Relaxed structures: Cs2SnBrCl3I2

Biaxial strain was applied to Cs2SnBrCl3I2 in the (100) plane. Positive strain is tensile. Indices refer to the conventional cell of the ordered crystal (Fmm2). On the tetragonal axes of the simpler crystal in which Br and Cl aren't told apart, (100) is of the type {001}. The atoms and the rest of the lattice relaxed, so that the only stress is the imposed one.

Cs2SnBrCl3I2 (Fmm2), relaxed in r2SCAN+D3(BJ):
{"group": "Fmm2", "cell": {"a": 10.353, "b": 11.169, "c": 11.311}, "sites": [["Br", "4a", 0, 0, 0.7694], ["Cl", "4a", 0, 0, 0.2213], ["Cl", "8c", 0, 0.2219, 0.0034], ["Cs", "8b", 0.25, 0.25, 0.25], ["I", "8d", 0.2269, 0, 0.5], ["Sn", "4a", 0, 0, 0.0026]]}

Cs2SnBrCl3I2 (Fmm2), +1% biaxial strain in the (100) plane, relaxed in r2SCAN:
{"group": "Fmm2", "cell": {"a": 10.411, "b": 11.403, "c": 11.539}, "sites": [["Br", "4a", 0, 0, 0.7733], ["Cl", "4a", 0, 0, 0.2172], ["Cl", "8c", 0, 0.2176, 0.0033], ["Cs", "8b", 0.25, 0.25, 0.2498], ["I", "8d", 0.2278, 0, 0.5004], ["Sn", "4a", 0, 0, 0.0026]]}

Cs2SnBrCl3I2 (Fmm2), +1% biaxial strain in the (100) plane, relaxed in PBEsol:
{"group": "Fmm2", "cell": {"a": 10.206, "b": 11.226, "c": 11.344}, "sites": [["Br", "4a", 0, 0, 0.77], ["Cl", "4a", 0, 0, 0.2207], ["Cl", "8c", 0, 0.2209, 0.0034], ["Cs", "8b", 0.25, 0.25, 0.2497], ["I", "8d", 0.2237, 0, 0.5003], ["Sn", "4a", 0, 0, 0.0026]]}

Cs2SnBrCl3I2 (Fmm2), +2% biaxial strain in the (100) plane, relaxed in r2SCAN:
{"group": "Fmm2", "cell": {"a": 10.268, "b": 11.516, "c": 11.654}, "sites": [["Br", "4a", 0, 0, 0.7754], ["Cl", "4a", 0, 0, 0.2153], ["Cl", "8c", 0, 0.2157, 0.0034], ["Cs", "8b", 0.25, 0.25, 0.2496], ["I", "8d", 0.2241, 0, 0.5003], ["Sn", "4a", 0, 0, 0.0026]]}

Cs2SnBrCl3I2 (Fmm2), +2% biaxial strain in the (100) plane, relaxed in PBEsol:
{"group": "Fmm2", "cell": {"a": 10.044, "b": 11.337, "c": 11.456}, "sites": [["Br", "4a", 0, 0, 0.7722], ["Cl", "4a", 0, 0, 0.2188], ["Cl", "8c", 0, 0.2189, 0.0035], ["Cs", "8b", 0.25, 0.25, 0.2495], ["I", "8d", 0.2192, 0, 0.5002], ["Sn", "4a", 0, 0, 0.0026]]}

Cs2SnBrCl3I2 (Fmm2), +3% biaxial strain in the (100) plane, relaxed in r2SCAN:
{"group": "Fmm2", "cell": {"a": 10.125, "b": 11.629, "c": 11.768}, "sites": [["Br", "4a", 0, 0, 0.7774], ["Cl", "4a", 0, 0, 0.2135], ["Cl", "8c", 0, 0.2137, 0.0035], ["Cs", "8b", 0.25, 0.25, 0.2494], ["I", "8d", 0.2204, 0, 0.5003], ["Sn", "4a", 0, 0, 0.0027]]}

Cs2SnBrCl3I2 (Fmm2), +3% biaxial strain in the (100) plane, relaxed in PBEsol:
{"group": "Fmm2", "cell": {"a": 9.878, "b": 11.448, "c": 11.569}, "sites": [["Br", "4a", 0, 0, 0.7743], ["Cl", "4a", 0, 0, 0.2169], ["Cl", "8c", 0, 0.2169, 0.0036], ["Cs", "8b", 0.25, 0.25, 0.2493], ["I", "8d", 0.2145, 0, 0.5002], ["Sn", "4a", 0, 0, 0.0027]]}

Cs2SnBrCl3I2 (Fmm2), +3% biaxial strain in the (100) plane, relaxed in r2SCAN+D3(BJ):
{"group": "Fmm2", "cell": {"a": 9.911, "b": 11.499, "c": 11.657}, "sites": [["Br", "4a", 0, 0, 0.7758], ["Cl", "4a", 0, 0, 0.2154], ["Cl", "8c", 0, 0.216, 0.0036], ["Cs", "8b", 0.25, 0.25, 0.2497], ["I", "8d", 0.2152, 0, 0.4998], ["Sn", "4a", 0, 0, 0.0027]]}

Cs2SnBrCl3I2 (Fmm2), +3% biaxial strain in the (100) plane, other dimensions held, relaxed in r2SCAN:
{"group": "Fmm2", "cell": {"a": 10.551, "b": 11.629, "c": 11.768}, "sites": [["Br", "4a", 0, 0, 0.777], ["Cl", "4a", 0, 0, 0.2133], ["Cl", "8c", 0, 0.2136, 0.0033], ["Cs", "8b", 0.25, 0.25, 0.2493], ["I", "8d", 0.2307, 0, 0.5008], ["Sn", "4a", 0, 0, 0.0026]]}

Cs2SnBrCl3I2 (Fmm2), +3% biaxial strain in the (100) plane, other dimensions held, relaxed in PBEsol:
{"group": "Fmm2", "cell": {"a": 10.357, "b": 11.448, "c": 11.569}, "sites": [["Br", "4a", 0, 0, 0.7738], ["Cl", "4a", 0, 0, 0.2167], ["Cl", "8c", 0, 0.2168, 0.0034], ["Cs", "8b", 0.25, 0.25, 0.2491], ["I", "8d", 0.2271, 0, 0.5009], ["Sn", "4a", 0, 0, 0.0026]]}
